Relaxed surfaces of SnZr3O8 (P-1)

Miller indices refer to the conventional cell with roughly a = 5.2 Å, b = 10.3 Å, c = 5.4 Å, alpha = 90.0°, beta = 97.5°, gamma = 89.0°. A slab's termination, or an adsorbate's site, needn't be the most stable one. Unless it was free, the lattice is the bulk crystal's, which may come from another functional.

A (-121) slab with H2O added as an adsorbate (2 H, 49 O, 6 Sn and 18 Zr atoms), relaxed in r2SCAN with the first 24 atoms held:
75
Lattice="6.9989 0 0 -0.1311 13.0473 0 0 0 23.6751" pbc="T T F"
O 1.391 12.797 6.202
O 4.884 6.232 6.331
O 4.602 0.677 6.697
O 3.092 3.849 6.758
O 0.976 7.225 6.769
O 6.682 10.303 6.855
Zr 6.656 12.674 7.139
O 6.334 4.07 7.203
O 2.774 10.621 7.222
O 6.87 1.674 7.282
Zr 3.187 6.097 7.275
Zr 4.777 2.591 7.372
O 3.278 8.198 7.368
Sn 1.34 9.134 7.352
Sn 1.219 3.177 7.634
Zr 2.828 12.692 7.585
Zr 6.408 6.154 7.676
Zr 4.71 9.691 7.677
O 2.665 1.768 8.207
O 4.915 11.71 8.249
O 1.439 5.125 8.3
O 5.911 8.209 8.297
O 0.889 12.397 8.661
O 4.477 5.707 8.783
O 4.912 2.376 9.349
O 1.32 8.939 9.35
O 0.844 2.99 9.749
O 6.785 6.431 9.814
O 4.296 9.643 9.777
O 3.097 12.799 9.884
Zr 2.933 2.01 10.291
Zr 6.382 8.508 10.304
Sn 4.724 11.646 10.378
Zr 1.086 5.055 10.473
O 6.198 0.111 10.566
O 3.05 3.984 10.625
O 2.56 6.537 10.602
O 6.538 10.597 10.577
Zr 1.022 12.087 10.686
Sn 4.384 5.519 10.802
Zr 6.302 2.095 10.892
Zr 2.739 8.604 10.87
O 5.991 4.335 11.296
O 1.399 1.092 11.44
O 4.803 7.512 11.368
O 2.319 10.702 11.368
O 4.32 1.704 11.828
O 0.824 8.182 11.781
O 4.612 11.477 12.4
O 1.198 4.723 12.506
O 3.183 8.917 12.874
O 0.685 12.005 12.881
O 6.565 2.32 12.972
O 4.178 5.456 12.951
Sn 1.024 0.916 13.549
Zr 2.681 10.974 13.469
Zr 6.26 4.458 13.588
Zr 4.388 7.465 13.587
O 5.885 9 13.578
Zr 4.462 1.498 13.801
Sn 0.762 7.999 13.771
Zr 5.95 11.036 13.834
O 2.368 2.404 13.907
Zr 2.429 4.474 14.028
O 6.321 6.541 13.953
O 2.783 13.041 13.992
O 2.342 6.782 14.296
O 6.152 0.233 14.41
O 1.156 9.891 14.425
O 4.628 3.412 14.471
O 4.25 10.79 14.862
O 0.695 4.335 14.969
H 4.231 9.405 15.441
O 4.215 8.381 15.631
H 3.365 8.19 16.039

A (-121) slab with H2O added as an adsorbate (2 H, 49 O, 6 Sn and 18 Zr atoms), relaxed in r2SCAN with the first 24 atoms held:
75
Lattice="6.9989 0 0 -0.1311 13.0473 0 0 0 23.6751" pbc="T T F"
O 1.391 12.797 6.202
O 4.884 6.232 6.331
O 4.602 0.677 6.697
O 3.092 3.849 6.758
O 0.976 7.225 6.769
O 6.682 10.303 6.855
Zr 6.656 12.674 7.139
O 6.334 4.07 7.203
O 2.774 10.621 7.222
O 6.87 1.674 7.282
Zr 3.187 6.097 7.275
Zr 4.777 2.591 7.372
O 3.278 8.198 7.368
Sn 1.34 9.134 7.352
Sn 1.219 3.177 7.634
Zr 2.828 12.692 7.585
Zr 6.408 6.154 7.676
Zr 4.71 9.691 7.677
O 2.665 1.768 8.207
O 4.915 11.71 8.249
O 1.439 5.125 8.3
O 5.911 8.209 8.297
O 0.889 12.397 8.661
O 4.477 5.707 8.783
O 4.93 2.397 9.335
O 1.301 8.926 9.355
O 0.845 3.018 9.742
O 6.762 6.416 9.828
O 4.27 9.629 9.784
O 3.094 12.78 9.881
Zr 2.969 2.018 10.281
Zr 6.376 8.516 10.302
Sn 4.715 11.635 10.388
O 6.197 0.097 10.526
Zr 1.094 5.06 10.482
O 3.054 3.997 10.627
O 2.572 6.556 10.612
O 6.527 10.589 10.559
Zr 1.001 12.096 10.694
Sn 4.403 5.511 10.795
Zr 6.321 2.068 10.876
Zr 2.698 8.628 10.887
O 6.007 4.313 11.333
O 1.412 1.103 11.369
O 4.814 7.518 11.415
O 2.247 10.701 11.394
O 4.381 1.677 11.759
O 0.765 8.187 11.828
O 4.602 11.401 12.395
O 1.208 4.83 12.534
O 4.197 5.442 12.934
O 3.148 8.913 12.88
O 0.578 12.137 12.948
O 6.596 2.225 12.986
Sn 1.196 1.004 13.488
Zr 4.383 7.473 13.519
Zr 2.652 10.982 13.521
O 2.524 2.53 13.624
Zr 6.276 4.453 13.595
Zr 4.499 1.508 13.77
Sn 0.735 8.015 13.835
O 5.799 8.925 13.844
O 2.95 0.038 13.897
Zr 2.481 4.515 14.006
O 6.334 6.489 14.02
Zr 5.832 11.101 13.955
O 2.4 6.834 14.344
O 1.071 9.936 14.396
O 4.737 3.422 14.528
O 5.755 0.114 14.577
O 4.11 10.782 14.854
O 0.753 4.158 14.978
H 6.794 1.033 15.516
O 0.701 1.466 15.54
H 0.612 2.461 15.524

A (-121) slab with H2O added as an adsorbate (2 H, 49 O, 6 Sn and 18 Zr atoms), relaxed in r2SCAN with the first 24 atoms held:
75
Lattice="6.9989 0 0 -0.1311 13.0473 0 0 0 23.6751" pbc="T T F"
O 1.391 12.797 6.202
O 4.884 6.232 6.331
O 4.602 0.677 6.697
O 3.092 3.849 6.758
O 0.976 7.225 6.769
O 6.682 10.303 6.855
Zr 6.656 12.674 7.139
O 6.334 4.07 7.203
O 2.774 10.621 7.222
O 6.87 1.674 7.282
Zr 3.187 6.097 7.275
Zr 4.777 2.591 7.372
O 3.278 8.198 7.368
Sn 1.34 9.134 7.352
Sn 1.219 3.177 7.634
Zr 2.828 12.692 7.585
Zr 6.408 6.154 7.676
Zr 4.71 9.691 7.677
O 2.665 1.768 8.207
O 4.915 11.71 8.249
O 1.439 5.125 8.3
O 5.911 8.209 8.297
O 0.889 12.397 8.661
O 4.477 5.707 8.783
O 4.911 2.394 9.346
O 1.311 8.934 9.351
O 0.845 3.001 9.752
O 6.791 6.435 9.824
O 4.296 9.622 9.778
O 3.103 12.804 9.874
Zr 2.934 2.002 10.283
Zr 6.383 8.508 10.292
Sn 4.721 11.641 10.38
O 6.196 0.112 10.543
Zr 1.09 5.057 10.511
O 3.044 3.982 10.64
O 2.568 6.554 10.62
O 6.536 10.589 10.551
Zr 1.02 12.082 10.685
Sn 4.38 5.502 10.803
Zr 6.307 2.085 10.873
Zr 2.718 8.629 10.869
O 5.999 4.341 11.312
O 2.33 10.713 11.346
O 1.406 1.091 11.417
O 4.821 7.5 11.408
O 4.327 1.686 11.811
O 0.792 8.222 11.823
O 4.635 11.469 12.394
O 1.227 4.791 12.552
O 3.214 8.954 12.849
O 0.655 12.015 12.847
O 6.583 2.294 12.95
O 4.134 5.451 12.965
Sn 1.017 0.893 13.521
Zr 4.38 7.464 13.51
Zr 2.698 10.983 13.488
Zr 6.304 4.448 13.597
Zr 4.481 1.454 13.776
Sn 0.723 8.047 13.818
O 5.813 8.951 13.804
O 2.377 2.371 13.881
Zr 5.923 11.058 13.901
O 2.896 0.001 13.968
O 6.319 6.524 13.982
Zr 2.514 4.358 14.073
O 6.159 0.224 14.432
O 4.64 3.36 14.42
O 2.399 7.022 14.412
O 1.096 9.96 14.394
O 4.218 10.901 14.838
O 0.695 4.241 14.97
H 2.613 6.176 15.746
O 2.939 5.301 16.137
H 2.21 4.972 16.678

A (-121) slab with H2O added as an adsorbate (2 H, 49 O, 6 Sn and 18 Zr atoms), relaxed in r2SCAN with the first 24 atoms held:
75
Lattice="6.9989 0 0 -0.1311 13.0473 0 0 0 23.6751" pbc="T T F"
O 1.391 12.797 6.202
O 4.884 6.232 6.331
O 4.602 0.677 6.697
O 3.092 3.849 6.758
O 0.976 7.225 6.769
O 6.682 10.303 6.855
Zr 6.656 12.674 7.139
O 6.334 4.07 7.203
O 2.774 10.621 7.222
O 6.87 1.674 7.282
Zr 3.187 6.097 7.275
Zr 4.777 2.591 7.372
O 3.278 8.198 7.368
Sn 1.34 9.134 7.352
Sn 1.219 3.177 7.634
Zr 2.828 12.692 7.585
Zr 6.408 6.154 7.676
Zr 4.71 9.691 7.677
O 2.665 1.768 8.207
O 4.915 11.71 8.249
O 1.439 5.125 8.3
O 5.911 8.209 8.297
O 0.889 12.397 8.661
O 4.477 5.707 8.783
O 4.913 2.366 9.349
O 1.33 8.94 9.35
O 0.842 2.982 9.748
O 6.787 6.428 9.817
O 4.295 9.655 9.778
O 3.098 12.796 9.885
Zr 2.935 2.017 10.29
Zr 6.377 8.501 10.307
Sn 4.723 11.642 10.385
Zr 1.083 5.048 10.471
O 6.199 0.107 10.573
O 3.056 3.986 10.615
O 2.543 6.529 10.612
O 6.542 10.601 10.598
Zr 1.021 12.096 10.665
Sn 4.38 5.534 10.815
Zr 6.299 2.098 10.894
Zr 2.752 8.585 10.876
O 5.978 4.326 11.295
O 4.787 7.525 11.327
O 1.401 1.087 11.444
O 2.333 10.712 11.361
O 4.315 1.699 11.829
O 0.828 8.202 11.777
O 4.635 11.46 12.426
O 1.193 4.662 12.493
O 3.173 8.922 12.892
O 0.699 11.999 12.864
O 6.554 2.296 12.976
O 4.158 5.455 12.968
Zr 2.649 10.96 13.413
Sn 1.031 0.919 13.553
Zr 6.245 4.455 13.58
O 5.873 9.015 13.566
Zr 4.36 7.467 13.697
Zr 4.471 1.485 13.799
Sn 0.742 7.985 13.759
Zr 6.044 11.016 13.787
O 2.378 2.378 13.937
O 6.322 6.527 13.877
Zr 2.414 4.474 14.024
O 2.799 13.002 13.973
O 2.282 6.751 14.262
O 6.175 0.193 14.405
O 1.106 9.92 14.373
O 4.629 3.39 14.467
O 4.259 10.772 14.934
O 0.677 4.327 14.961
H 4.254 9.878 15.36
O 4.33 8.112 15.63
H 3.607 7.824 16.194

A (-121) slab (48 O, 6 Sn and 18 Zr atoms), relaxed in r2SCAN with the first 24 atoms held:
72
Lattice="6.9989 0 0 -0.1311 13.0473 0 0 0 23.6751" pbc="T T F"
O 1.391 12.797 6.202
O 4.884 6.232 6.331
O 4.602 0.677 6.697
O 3.092 3.849 6.758
O 0.976 7.225 6.769
O 6.682 10.303 6.855
Zr 6.656 12.674 7.139
O 6.334 4.07 7.203
O 2.774 10.621 7.222
O 6.87 1.674 7.282
Zr 3.187 6.097 7.275
Zr 4.777 2.591 7.372
O 3.278 8.198 7.368
Sn 1.34 9.134 7.352
Sn 1.219 3.177 7.634
Zr 2.828 12.692 7.585
Zr 6.408 6.154 7.676
Zr 4.71 9.691 7.677
O 2.665 1.768 8.207
O 4.915 11.71 8.249
O 1.439 5.125 8.3
O 5.911 8.209 8.297
O 0.889 12.397 8.661
O 4.477 5.707 8.783
O 4.915 2.379 9.347
O 1.316 8.927 9.352
O 0.843 2.992 9.744
O 6.787 6.436 9.818
O 4.294 9.627 9.778
O 3.101 12.802 9.885
Zr 2.934 2.003 10.289
Zr 6.389 8.512 10.294
Sn 4.723 11.638 10.382
Zr 1.089 5.053 10.478
O 6.542 10.591 10.549
O 6.193 0.109 10.564
O 3.047 3.983 10.609
O 2.566 6.548 10.626
Zr 1.02 12.085 10.696
Sn 4.385 5.501 10.793
Zr 6.305 2.089 10.886
Zr 2.719 8.627 10.88
O 6.007 4.337 11.288
O 1.397 1.099 11.43
O 4.815 7.512 11.397
O 2.322 10.704 11.357
O 4.324 1.712 11.827
O 0.793 8.213 11.822
O 4.633 11.43 12.391
O 1.22 4.739 12.513
O 4.193 5.429 12.925
O 3.197 8.929 12.878
O 0.671 12.014 12.874
O 6.573 2.323 12.967
Sn 1.022 0.914 13.54
Zr 4.399 7.447 13.497
Zr 2.703 10.984 13.499
Zr 6.279 4.446 13.589
Zr 4.461 1.501 13.802
Sn 0.77 8.005 13.821
O 5.831 8.939 13.81
O 2.368 2.417 13.896
O 6.336 6.517 13.946
Zr 5.923 11.042 13.9
O 2.906 0.021 13.969
Zr 2.451 4.465 14.036
O 2.425 6.833 14.318
O 6.147 0.242 14.415
O 1.134 9.914 14.403
O 4.636 3.415 14.477
O 4.225 10.908 14.843
O 0.717 4.343 14.972
